Relaxed structures from a DFT study of a neutral Sb atom on Si's site in clean Si(001)-2×1, with its top two layers of Ge

They can include metastable forms and reference structures, such as a clean host or a free molecule. Learned potentials proposed many of the starting structures, and made any amorphous part.

A slab (Ge32H32SbSi191, net moment 1 μB), relaxed in r2SCAN+rVV10 with the first 64 atoms held:
256
Lattice="15.3748 0 0 0 15.3748 0 0 0 32.5" pbc="T T F"
H 1.133 1.922 6
H 2.711 1.922 6
H 4.977 1.922 6
H 6.554 1.922 6
H 8.82 1.922 6
H 10.398 1.922 6
H 12.664 1.922 6
H 14.242 1.922 6
H 1.133 5.766 6
H 2.711 5.766 6
H 4.977 5.766 6
H 6.554 5.766 6
H 8.82 5.766 6
H 10.398 5.766 6
H 12.664 5.766 6
H 14.242 5.766 6
H 1.133 9.609 6
H 2.711 9.609 6
H 4.977 9.609 6
H 6.554 9.609 6
H 8.82 9.609 6
H 10.398 9.609 6
H 12.664 9.609 6
H 14.242 9.609 6
H 1.133 13.453 6
H 2.711 13.453 6
H 4.977 13.453 6
H 6.554 13.453 6
H 8.82 13.453 6
H 10.398 13.453 6
H 12.664 13.453 6
H 14.242 13.453 6
Si 0 1.922 6.968
Si 3.844 1.922 6.968
Si 7.687 1.922 6.968
Si 11.531 1.922 6.968
Si 0 5.766 6.968
Si 3.844 5.766 6.968
Si 7.687 5.766 6.968
Si 11.531 5.766 6.968
Si 0 9.609 6.968
Si 3.844 9.609 6.968
Si 7.687 9.609 6.968
Si 11.531 9.609 6.968
Si 0 13.453 6.968
Si 3.844 13.453 6.968
Si 7.687 13.453 6.968
Si 11.531 13.453 6.968
Si 0 0 8.327
Si 3.844 0 8.327
Si 7.687 0 8.327
Si 11.531 0 8.327
Si 0 3.844 8.327
Si 3.844 3.844 8.327
Si 7.687 3.844 8.327
Si 11.531 3.844 8.327
Si 0 7.687 8.327
Si 3.844 7.687 8.327
Si 7.687 7.687 8.327
Si 11.531 7.687 8.327
Si 0 11.531 8.327
Si 3.844 11.531 8.327
Si 7.687 11.531 8.327
Si 11.531 11.531 8.327
Si 1.922 0 9.682
Si 5.766 0 9.686
Si 9.609 0 9.682
Si 13.453 0.001 9.686
Si 1.922 3.844 9.682
Si 5.765 3.844 9.686
Si 9.609 3.844 9.682
Si 13.453 3.844 9.687
Si 1.922 7.687 9.682
Si 5.766 7.687 9.686
Si 9.609 7.687 9.682
Si 13.453 7.687 9.687
Si 1.922 11.531 9.682
Si 5.765 11.531 9.686
Si 9.609 11.531 9.682
Si 13.453 11.53 9.686
Si 1.922 1.922 11.039
Si 5.766 1.922 11.047
Si 9.61 1.922 11.039
Si 13.453 1.922 11.047
Si 1.922 5.766 11.039
Si 5.766 5.766 11.047
Si 9.61 5.766 11.039
Si 13.453 5.766 11.047
Si 1.922 9.609 11.039
Si 5.766 9.609 11.047
Si 9.61 9.609 11.039
Si 13.453 9.609 11.047
Si 1.922 13.453 11.038
Si 5.766 13.453 11.046
Si 9.609 13.453 11.038
Si 13.453 13.453 11.044
Si 0.005 1.922 12.402
Si 3.839 1.922 12.401
Si 7.692 1.922 12.401
Si 11.526 1.922 12.402
Si 0.005 5.765 12.402
Si 3.839 5.766 12.401
Si 7.692 5.765 12.401
Si 11.526 5.766 12.402
Si 0.005 9.609 12.402
Si 3.839 9.609 12.401
Si 7.692 9.61 12.401
Si 11.526 9.609 12.402
Si 0.003 13.452 12.399
Si 3.839 13.454 12.401
Si 7.692 13.452 12.401
Si 11.528 13.454 12.399
Si 3.835 0 13.761
Si 7.693 -0.001 13.759
Si 11.524 -0.001 13.76
Si 0.009 3.844 13.762
Si 3.838 3.844 13.76
Si 7.698 3.843 13.761
Si 11.526 3.844 13.761
Si 0.005 7.687 13.761
Si 3.833 7.688 13.761
Si 7.694 7.687 13.76
Si 11.522 7.687 13.762
Si 0.007 11.532 13.76
Si 3.838 11.532 13.759
Si 7.696 11.531 13.761
Si 11.526 11.533 13.758
Si 0.004 15.373 13.758
Si 13.452 0 15.105
Si 1.925 3.843 15.136
Si 5.768 3.842 15.102
Si 9.612 3.844 15.137
Si 13.455 3.844 15.106
Si 1.919 7.688 15.137
Si 5.764 7.689 15.102
Si 9.606 7.688 15.136
Si 13.451 7.687 15.106
Si 1.923 11.534 15.132
Si 5.767 11.533 15.104
Si 9.613 11.535 15.132
Si 13.453 11.531 15.105
Si 1.918 15.371 15.132
Si 5.765 15.373 15.104
Si 9.608 15.371 15.132
Si 1.917 1.917 16.496
Si 5.767 1.921 16.456
Si 9.617 1.917 16.496
Si 13.456 1.922 16.458
Si 1.92 5.765 16.504
Si 5.766 5.766 16.452
Si 9.611 5.766 16.504
Si 13.453 5.765 16.459
Si 1.914 9.614 16.496
Si 5.764 9.61 16.456
Si 9.614 9.614 16.496
Si 13.45 9.609 16.459
Si 1.923 13.453 16.503
Si 5.766 13.453 16.459
Si 9.608 13.453 16.503
Si 13.453 13.453 16.457
Si 3.862 1.906 17.829
Si 7.672 1.912 17.83
Si 11.558 1.917 17.839
Si 15.353 1.924 17.843
Si 3.871 5.769 17.836
Si 7.66 5.762 17.837
Si 11.555 5.77 17.843
Si 15.35 5.761 17.843
Si 3.859 9.619 17.83
Si 7.668 9.625 17.829
Si 11.552 9.607 17.843
Si 15.348 9.614 17.839
Si 15.353 13.45 17.837
Si 3.868 13.456 17.842
Si 7.663 13.45 17.843
Si 11.553 13.456 17.837
Si 7.666 -0.001 19.199
Si 3.846 3.833 19.174
Si 7.674 3.834 19.19
Si 11.564 3.843 19.19
Si 15.332 3.844 19.211
Si 3.857 7.697 19.19
Si 7.685 7.698 19.175
Si 11.573 7.687 19.211
Si 15.341 7.688 19.19
Si 3.865 11.533 19.199
Si 7.64 11.533 19.212
Si 11.553 11.534 19.191
Si 15.327 11.533 19.204
Si 3.891 15.373 19.212
Si 11.578 15.372 19.204
Si 15.353 15.372 19.191
Si 9.62 0 20.49
Si 1.918 3.84 20.503
Si 9.621 3.839 20.497
Si 1.91 7.692 20.496
Si 9.613 7.692 20.504
Si 1.911 11.531 20.49
Si 9.602 11.534 20.49
Si 1.929 15.372 20.49
Si 5.75 3.708 20.556
Si 13.435 3.843 20.636
Si 13.471 7.688 20.636
Si 5.781 7.823 20.556
Si 5.741 11.543 20.64
Si 13.429 11.538 20.626
Si 5.789 15.362 20.64
Si 13.477 15.368 20.626
Si 1.922 1.916 21.825
Si 9.626 1.92 21.824
Si 1.879 5.77 21.824
Si 9.651 5.761 21.825
Si 1.905 9.611 21.823
Si 9.609 9.615 21.826
Si 1.921 13.452 21.823
Si 9.61 13.455 21.823
Si 5.776 1.886 22.048
Si 13.456 1.911 22.001
Si 13.453 5.766 22.014
Si 5.755 9.645 22.048
Si 13.45 9.619 22.001
Si 5.765 13.453 22.024
Si 13.453 13.453 22.013
Sb 5.765 5.765 22.114
Ge 11.494 1.771 23.349
Ge 0.048 2.037 23.349
Ge 11.484 9.492 23.349
Ge 0.038 9.759 23.348
Ge 3.78 1.776 23.367
Ge 7.772 2.058 23.363
Ge 0.033 5.627 23.368
Ge 11.498 5.903 23.368
Ge 3.759 9.474 23.364
Ge 7.752 9.755 23.366
Ge 0.052 13.312 23.354
Ge 7.743 13.312 23.357
Ge 3.787 13.592 23.358
Ge 11.479 13.593 23.354
Ge 7.957 5.616 23.524
Ge 3.573 5.914 23.523
Ge 10.637 3.826 24.236
Ge 0.893 7.703 24.238
Ge 2.86 11.543 24.19
Ge 10.562 11.542 24.196
Ge 0.968 15.362 24.199
Ge 8.669 15.363 24.191
Ge 2.797 3.775 24.278
Ge 8.732 7.756 24.278
Ge 0.503 11.531 25.044
Ge 11.027 15.373 25.043
Ge 0.427 3.815 25.055
Ge 8.288 3.758 25.136
Ge 11.101 7.715 25.055
Ge 3.243 7.772 25.136
Ge 8.204 11.54 25.053
Ge 3.328 15.365 25.053

A slab (Ge32H32SbSi191, net moment 1 μB), relaxed in r2SCAN+rVV10 with the first 64 atoms held:
256
Lattice="15.3748 0 0 0 15.3748 0 0 0 32.5" pbc="T T F"
H 1.133 1.922 6
H 2.711 1.922 6
H 4.977 1.922 6
H 6.554 1.922 6
H 8.82 1.922 6
H 10.398 1.922 6
H 12.664 1.922 6
H 14.242 1.922 6
H 1.133 5.766 6
H 2.711 5.766 6
H 4.977 5.766 6
H 6.554 5.766 6
H 8.82 5.766 6
H 10.398 5.766 6
H 12.664 5.766 6
H 14.242 5.766 6
H 1.133 9.609 6
H 2.711 9.609 6
H 4.977 9.609 6
H 6.554 9.609 6
H 8.82 9.609 6
H 10.398 9.609 6
H 12.664 9.609 6
H 14.242 9.609 6
H 1.133 13.453 6
H 2.711 13.453 6
H 4.977 13.453 6
H 6.554 13.453 6
H 8.82 13.453 6
H 10.398 13.453 6
H 12.664 13.453 6
H 14.242 13.453 6
Si 0 1.922 6.968
Si 3.844 1.922 6.968
Si 7.687 1.922 6.968
Si 11.531 1.922 6.968
Si 0 5.766 6.968
Si 3.844 5.766 6.968
Si 7.687 5.766 6.968
Si 11.531 5.766 6.968
Si 0 9.609 6.968
Si 3.844 9.609 6.968
Si 7.687 9.609 6.968
Si 11.531 9.609 6.968
Si 0 13.453 6.968
Si 3.844 13.453 6.968
Si 7.687 13.453 6.968
Si 11.531 13.453 6.968
Si 0 0 8.327
Si 3.844 0 8.327
Si 7.687 0 8.327
Si 11.531 0 8.327
Si 0 3.844 8.327
Si 3.844 3.844 8.327
Si 7.687 3.844 8.327
Si 11.531 3.844 8.327
Si 0 7.687 8.327
Si 3.844 7.687 8.327
Si 7.687 7.687 8.327
Si 11.531 7.687 8.327
Si 0 11.531 8.327
Si 3.844 11.531 8.327
Si 7.687 11.531 8.327
Si 11.531 11.531 8.327
Si 1.922 0 9.682
Si 5.765 0 9.686
Si 9.609 0 9.682
Si 13.453 0.001 9.686
Si 1.922 3.844 9.682
Si 5.766 3.844 9.686
Si 9.609 3.844 9.682
Si 13.453 3.844 9.687
Si 1.922 7.687 9.682
Si 5.765 7.687 9.686
Si 9.609 7.687 9.682
Si 13.453 7.687 9.687
Si 1.922 11.531 9.682
Si 5.766 11.531 9.686
Si 9.609 11.531 9.682
Si 13.453 11.53 9.686
Si 1.922 1.922 11.039
Si 5.766 1.922 11.047
Si 9.61 1.922 11.039
Si 13.453 1.922 11.048
Si 1.922 5.766 11.039
Si 5.766 5.766 11.047
Si 9.61 5.766 11.039
Si 13.453 5.766 11.047
Si 1.922 9.609 11.039
Si 5.766 9.609 11.047
Si 9.61 9.609 11.039
Si 13.453 9.609 11.048
Si 1.922 13.453 11.039
Si 5.766 13.453 11.046
Si 9.61 13.453 11.039
Si 13.453 13.453 11.044
Si 0.005 1.922 12.402
Si 3.839 1.922 12.401
Si 7.692 1.921 12.401
Si 11.526 1.923 12.403
Si 0.005 5.766 12.402
Si 3.839 5.766 12.401
Si 7.692 5.765 12.401
Si 11.527 5.765 12.402
Si 0.005 9.609 12.402
Si 3.839 9.61 12.401
Si 7.692 9.609 12.401
Si 11.526 9.609 12.402
Si 0.003 13.454 12.399
Si 3.839 13.453 12.401
Si 7.692 13.453 12.401
Si 11.528 13.453 12.4
Si 0.007 -0.001 13.76
Si 3.838 0 13.759
Si 7.697 -0.001 13.761
Si 11.527 -0.001 13.759
Si 0.005 3.844 13.761
Si 3.833 3.844 13.761
Si 7.694 3.843 13.76
Si 11.522 3.845 13.763
Si 0.009 7.686 13.762
Si 3.837 7.688 13.759
Si 7.698 7.687 13.761
Si 11.526 7.687 13.761
Si 0.004 11.532 13.758
Si 3.834 11.532 13.761
Si 7.693 11.531 13.759
Si 11.524 11.532 13.76
Si 5.767 -0.001 15.104
Si 13.454 0 15.105
Si 1.919 3.844 15.137
Si 5.764 3.842 15.102
Si 9.606 3.843 15.137
Si 13.451 3.844 15.106
Si 1.925 7.688 15.137
Si 5.768 7.689 15.102
Si 9.613 7.687 15.137
Si 13.455 7.687 15.106
Si 1.917 11.535 15.132
Si 5.764 11.533 15.104
Si 9.608 11.534 15.132
Si 13.452 11.531 15.105
Si 1.924 15.372 15.132
Si 9.614 15.371 15.132
Si 1.913 1.918 16.497
Si 5.764 1.921 16.456
Si 9.614 1.917 16.497
Si 13.45 1.922 16.459
Si 1.919 5.766 16.504
Si 5.765 5.766 16.453
Si 9.612 5.765 16.504
Si 13.453 5.766 16.459
Si 1.917 9.614 16.496
Si 5.767 9.61 16.455
Si 9.618 9.614 16.496
Si 13.456 9.609 16.458
Si 1.923 13.453 16.502
Si 5.766 13.453 16.459
Si 9.608 13.452 16.502
Si 13.453 13.453 16.457
Si 3.859 1.912 17.83
Si 7.668 1.906 17.829
Si 11.552 1.924 17.843
Si 15.348 1.917 17.84
Si 3.871 5.763 17.837
Si 7.66 5.769 17.836
Si 11.555 5.761 17.843
Si 15.35 5.77 17.843
Si 3.863 9.625 17.828
Si 7.673 9.619 17.829
Si 11.558 9.614 17.84
Si 15.354 9.607 17.843
Si 11.553 13.45 17.837
Si 3.868 13.451 17.841
Si 7.663 13.455 17.842
Si 15.353 13.456 17.837
Si 3.857 3.833 19.19
Si 7.685 3.833 19.175
Si 11.574 3.843 19.212
Si 15.341 3.843 19.191
Si 3.845 7.698 19.175
Si 7.674 7.698 19.19
Si 11.564 7.688 19.19
Si 15.333 7.688 19.212
Si 3.892 11.533 19.211
Si 7.667 11.533 19.199
Si 11.58 11.533 19.204
Si 15.354 11.534 19.191
Si 3.864 15.373 19.198
Si 7.64 15.373 19.212
Si 11.552 15.372 19.192
Si 15.327 15.372 19.205
Si 1.911 0.001 20.491
Si 1.91 3.841 20.497
Si 9.614 3.839 20.504
Si 1.917 7.693 20.505
Si 9.62 7.691 20.496
Si 1.93 11.536 20.489
Si 9.621 11.531 20.49
Si 9.602 15.371 20.49
Si 5.781 3.707 20.556
Si 13.471 3.843 20.637
Si 13.435 7.688 20.636
Si 5.749 7.825 20.555
Si 5.79 11.544 20.639
Si 13.478 11.538 20.627
Si 5.741 15.362 20.639
Si 13.428 15.368 20.627
Si 1.903 1.922 21.825
Si 9.606 1.915 21.828
Si 1.881 5.762 21.825
Si 9.648 5.77 21.824
Si 1.922 9.618 21.828
Si 9.626 9.61 21.824
Si 1.922 13.455 21.822
Si 9.61 13.451 21.822
Si 5.753 1.885 22.048
Si 13.448 1.911 22.003
Si 13.453 5.766 22.015
Si 5.776 9.646 22.048
Si 13.456 9.62 22.002
Si 5.765 13.452 22.023
Si 13.453 13.453 22.014
Sb 5.765 5.766 22.109
Ge 0.037 1.768 23.349
Ge 11.493 9.763 23.349
Ge 7.749 1.773 23.366
Ge 11.482 2.043 23.35
Ge 3.757 2.06 23.362
Ge 11.497 5.63 23.368
Ge 0.034 5.899 23.369
Ge 0.047 9.489 23.351
Ge 7.772 9.471 23.362
Ge 3.78 9.758 23.367
Ge 3.789 13.313 23.359
Ge 11.479 13.315 23.355
Ge 0.053 13.589 23.354
Ge 7.743 13.59 23.357
Ge 3.578 5.616 23.525
Ge 7.952 5.911 23.524
Ge 0.892 3.822 24.239
Ge 10.632 7.707 24.229
Ge 0.968 11.538 24.198
Ge 8.668 11.54 24.19
Ge 2.862 15.364 24.188
Ge 10.56 15.367 24.194
Ge 8.724 3.772 24.281
Ge 2.802 7.757 24.272
Ge 11.025 11.536 25.045
Ge 0.507 15.369 25.043
Ge 3.243 3.759 25.139
Ge 11.095 3.82 25.057
Ge 0.434 7.71 25.055
Ge 8.285 7.769 25.136
Ge 3.327 11.542 25.057
Ge 8.202 15.362 25.054

A slab (Ge32H32SbSi191, net moment 1 μB), relaxed in r2SCAN+rVV10 with the first 64 atoms held:
256
Lattice="15.3748 0 0 0 15.3748 0 0 0 32.5" pbc="T T F"
H 1.133 1.922 6
H 2.711 1.922 6
H 4.977 1.922 6
H 6.554 1.922 6
H 8.82 1.922 6
H 10.398 1.922 6
H 12.664 1.922 6
H 14.242 1.922 6
H 1.133 5.766 6
H 2.711 5.766 6
H 4.977 5.766 6
H 6.554 5.766 6
H 8.82 5.766 6
H 10.398 5.766 6
H 12.664 5.766 6
H 14.242 5.766 6
H 1.133 9.609 6
H 2.711 9.609 6
H 4.977 9.609 6
H 6.554 9.609 6
H 8.82 9.609 6
H 10.398 9.609 6
H 12.664 9.609 6
H 14.242 9.609 6
H 1.133 13.453 6
H 2.711 13.453 6
H 4.977 13.453 6
H 6.554 13.453 6
H 8.82 13.453 6
H 10.398 13.453 6
H 12.664 13.453 6
H 14.242 13.453 6
Si 0 1.922 6.968
Si 3.844 1.922 6.968
Si 7.687 1.922 6.968
Si 11.531 1.922 6.968
Si 0 5.766 6.968
Si 3.844 5.766 6.968
Si 7.687 5.766 6.968
Si 11.531 5.766 6.968
Si 0 9.609 6.968
Si 3.844 9.609 6.968
Si 7.687 9.609 6.968
Si 11.531 9.609 6.968
Si 0 13.453 6.968
Si 3.844 13.453 6.968
Si 7.687 13.453 6.968
Si 11.531 13.453 6.968
Si 0 0 8.327
Si 3.844 0 8.327
Si 7.687 0 8.327
Si 11.531 0 8.327
Si 0 3.844 8.327
Si 3.844 3.844 8.327
Si 7.687 3.844 8.327
Si 11.531 3.844 8.327
Si 0 7.687 8.327
Si 3.844 7.687 8.327
Si 7.687 7.687 8.327
Si 11.531 7.687 8.327
Si 0 11.531 8.327
Si 3.844 11.531 8.327
Si 7.687 11.531 8.327
Si 11.531 11.531 8.327
Si 1.922 0.001 9.681
Si 5.765 0 9.687
Si 9.609 0 9.682
Si 13.453 0 9.687
Si 1.922 3.844 9.681
Si 5.765 3.844 9.687
Si 9.609 3.844 9.682
Si 13.453 3.844 9.687
Si 1.922 7.687 9.681
Si 5.766 7.687 9.687
Si 9.609 7.688 9.682
Si 13.453 7.687 9.687
Si 1.922 11.53 9.681
Si 5.765 11.531 9.687
Si 9.609 11.531 9.682
Si 13.453 11.531 9.687
Si 1.922 1.923 11.037
Si 5.765 1.922 11.048
Si 9.609 1.922 11.039
Si 13.454 1.922 11.048
Si 1.922 5.766 11.038
Si 5.765 5.766 11.048
Si 9.609 5.766 11.038
Si 13.454 5.766 11.048
Si 1.922 9.609 11.037
Si 5.765 9.609 11.047
Si 9.609 9.609 11.038
Si 13.453 9.609 11.047
Si 1.923 13.452 11.035
Si 5.764 13.453 11.048
Si 9.609 13.453 11.038
Si 13.454 13.453 11.048
Si 0.007 1.922 12.401
Si 3.837 1.922 12.402
Si 7.692 1.921 12.401
Si 11.526 1.922 12.401
Si 0.007 5.766 12.401
Si 3.837 5.767 12.403
Si 7.692 5.765 12.402
Si 11.526 5.766 12.401
Si 0.007 9.609 12.401
Si 3.837 9.609 12.402
Si 7.692 9.609 12.401
Si 11.526 9.61 12.401
Si 0.009 13.451 12.399
Si 3.836 13.452 12.401
Si 7.692 13.452 12.401
Si 11.525 13.453 12.401
Si 0.012 -0.002 13.757
Si 3.83 -0.001 13.76
Si 7.692 -0.001 13.76
Si 11.521 0 13.76
Si 0.013 3.845 13.761
Si 3.835 3.845 13.761
Si 7.697 3.843 13.76
Si 11.526 3.844 13.76
Si 0.008 7.688 13.76
Si 3.831 7.688 13.763
Si 7.691 7.688 13.76
Si 11.521 7.689 13.76
Si 0.015 11.53 13.76
Si 3.834 11.531 13.76
Si 7.697 11.53 13.761
Si 11.525 11.532 13.76
Si 1.919 0.002 15.142
Si 1.925 3.846 15.142
Si 5.766 3.843 15.102
Si 9.612 3.842 15.135
Si 13.457 3.844 15.101
Si 1.918 7.689 15.142
Si 5.762 7.688 15.104
Si 9.605 7.69 15.135
Si 13.452 7.69 15.1
Si 1.925 11.529 15.143
Si 5.764 11.531 15.099
Si 9.612 11.532 15.137
Si 13.459 11.535 15.098
Si 5.759 15.369 15.098
Si 9.605 15.373 15.136
Si 13.457 15.37 15.094
Si 5.757 1.916 16.447
Si 13.464 1.915 16.442
Si 13.459 9.614 16.449
Si 1.922 1.926 16.511
Si 9.609 1.921 16.501
Si 1.922 5.768 16.51
Si 5.761 5.765 16.455
Si 9.608 5.767 16.498
Si 13.457 5.769 16.452
Si 1.922 9.607 16.514
Si 5.759 9.612 16.453
Si 9.607 9.61 16.504
Si 5.761 13.45 16.454
Si 1.922 13.453 16.507
Si 9.608 13.452 16.505
Si 13.457 13.454 16.452
Si 3.872 1.92 17.845
Si 7.652 1.911 17.826
Si 11.569 1.904 17.819
Si 15.347 1.928 17.844
Si 3.87 5.768 17.846
Si 7.661 5.763 17.834
Si 11.556 5.772 17.829
Si 15.348 5.769 17.845
Si 3.871 9.603 17.849
Si 7.655 9.621 17.835
Si 11.563 9.621 17.829
Si 15.345 9.615 17.846
Si 7.657 13.444 17.836
Si 3.868 13.45 17.843
Si 11.56 13.456 17.833
Si 15.35 13.454 17.842
Si 15.346 0.004 19.198
Si 3.876 3.846 19.203
Si 7.609 3.834 19.184
Si 11.591 3.833 19.159
Si 15.319 3.851 19.209
Si 3.903 7.683 19.218
Si 7.636 7.69 19.183
Si 11.611 7.697 19.186
Si 15.343 7.691 19.204
Si 3.871 11.528 19.203
Si 7.638 11.532 19.213
Si 11.557 11.54 19.194
Si 15.32 11.537 19.209
Si 3.892 15.372 19.204
Si 7.654 15.366 19.188
Si 11.583 15.371 19.201
Si 9.61 3.706 20.375
Si 9.625 7.827 20.399
Si 1.93 0.002 20.482
Si 1.912 3.843 20.479
Si 1.932 7.693 20.483
Si 1.908 11.53 20.485
Si 9.605 11.538 20.487
Si 9.614 15.347 20.467
Si 13.471 0.005 20.639
Si 13.427 3.852 20.649
Si 5.745 11.522 20.647
Si 13.426 11.54 20.639
Si 5.784 15.369 20.634
Si 5.747 3.846 20.66
Si 5.79 7.686 20.668
Si 13.471 7.7 20.659
Si 1.919 1.923 21.817
Si 9.606 1.875 21.803
Si 1.915 5.767 21.805
Si 1.916 9.611 21.825
Si 9.585 9.645 21.841
Si 1.918 13.454 21.814
Si 9.607 13.451 21.825
Sb 9.578 5.754 21.898
Si 5.764 1.912 22.018
Si 13.446 1.928 22.018
Si 13.443 5.774 22.042
Si 5.783 9.611 22.045
Si 13.428 9.629 22.03
Si 5.763 13.449 22.017
Si 13.442 13.462 22.023
Si 5.767 5.762 22.062
Ge 11.455 1.835 23.34
Ge 7.748 2.045 23.343
Ge 0.064 5.638 23.349
Ge 3.786 1.783 23.363
Ge 0.051 2.062 23.359
Ge 3.764 5.902 23.355
Ge 3.789 9.469 23.363
Ge 11.448 9.487 23.37
Ge 7.765 9.661 23.377
Ge 0.041 9.753 23.361
Ge 0.051 13.323 23.355
Ge 7.734 13.297 23.366
Ge 3.783 13.583 23.356
Ge 11.469 13.613 23.375
Ge 7.6 5.698 23.627
Ge 11.62 5.973 23.619
Ge 0.97 0.004 24.194
Ge 2.861 3.84 24.197
Ge 10.555 3.885 24.242
Ge 0.965 7.699 24.2
Ge 2.867 11.525 24.196
Ge 10.521 11.557 24.19
Ge 8.658 15.356 24.183
Ge 8.445 7.725 24.688
Ge 11.017 0.044 25.042
Ge 0.497 3.851 25.045
Ge 0.502 11.539 25.047
Ge 8.167 11.498 25.031
Ge 3.333 15.369 25.047
Ge 8.189 3.767 25.1
Ge 3.329 7.685 25.053
Ge 10.99 7.811 25.168
